Computed properties of RbLiMoO4 (I-4)

RbLiMoO4 was modelled from RbLiWO4 (I-4; itself a constructed crystal) by replacing W by Mo.

r2SCAN: meta-GGA DFT (our DFT code), gave the structure
HSE06: hybrid DFT (VASP), at the r2SCAN geometry
PBEsol: plane-wave DFT (our DFT code), relaxed for itself
PET-OMat-S+D3(BJ): machine-learned potential, relaxed for itself

Computing times, on virtual CPUs of a shared AMD EPYC server
Method | k-points | One run
r2SCAN (our DFT code) | 6×6×6 | 51 s on 1 CPU
PBEsol (our DFT code) | 6×6×6 | 28 s on 1 CPU
r2SCAN+D3(BJ)-ATM (our DFT code) | 6×6×6 | 35 s on 1 CPU
HSE06 (VASP) | 3×3×3 | not given
HSE06+BSE (VASP) | 5×5×5 | not given
PET-OMat-S+D3(BJ) | n/a | under 1 s on 1 CPU
One run is the wall time to compute the 7-atom cell from scratch, at fixed geometry with those k-points, plus any analysis of its bands, orbitals and charges, which differs between methods. The time of a method with +BSE in its name includes its semilocal bands and screening, but not the run whose gap it borrows.

data_RbLiMoO4
_symmetry_space_group_name_H-M 'I-4'
_symmetry_Int_Tables_number 82
_cell_length_a 5.768
_cell_length_b 5.768
_cell_length_c 7.782
_cell_angle_alpha 90
_cell_angle_beta 90
_cell_angle_gamma 90
loop_
_atom_site_label
_atom_site_fract_x
_atom_site_fract_y
_atom_site_fract_z
Li1 0.5 0 0.25
O1 0.2277 0.1046 0.3693
Rb1 0 0 0
Mo1 0 0 0.5

Mo has 4 O at 1.77 Å.

At 0 K, r2SCAN finds no imaginary vibration at the zone centre.

Property | Method and value
Band gap (eV) | r2SCAN gives 4.97, HSE06 gives 6.07, PBEsol gives 4.52
Formation energy (eV/atom) | r2SCAN gives −2.311, PBEsol gives −2.180
Volume per atom (Å³) | r2SCAN gives 18.49, PBEsol gives 18.38, PET-OMat-S+D3(BJ) gives 18.40
Mean static permittivity | r2SCAN gives 5.4, PBEsol gives 6.0
Bulk modulus (GPa) | PBEsol gives 21, PET-OMat-S+D3(BJ) gives 23
Harmonic-mean electron mass (m_e) | r2SCAN gives 2.328, PBEsol gives 2.126
Mean electronic permittivity | r2SCAN gives 2.53, PBEsol gives 2.64
Shear modulus (GPa) | PBEsol gives 11, PET-OMat-S+D3(BJ) gives 12

In r2SCAN the gap is indirect; the valence edge is mainly O p; the conduction edge is mainly Mo d and O p. Excitons were added by the Bethe-Salpeter equation (HSE06+BSE, in VASP), on PBEsol bands moved rigidly to the gap of HSE06. In tests, such excitons' binding energies lay up to 35% above those of published calculations. The ions are held still. In a polar crystal their screening weakens the real binding, at times severalfold if it is well under 1 eV. The equation's k-mesh and limited bands can put its refractive index 5% off, or 10% near the absorption edge. HSE06's gap is often 1 to 3 eV too narrow in a wide-gap crystal, and about 1 eV in a thin film, which puts the excitons too low by as much, and an index up to 15% too high. In HSE06+BSE, the lowest direct exciton's binding energy is 3.20 eV, the lowest bright exciton's energy is 3.25 eV and the mean refractive index at 589 nm is 1.74. The binding energy counts from the smallest direct gap, and that exciton is dark or weak.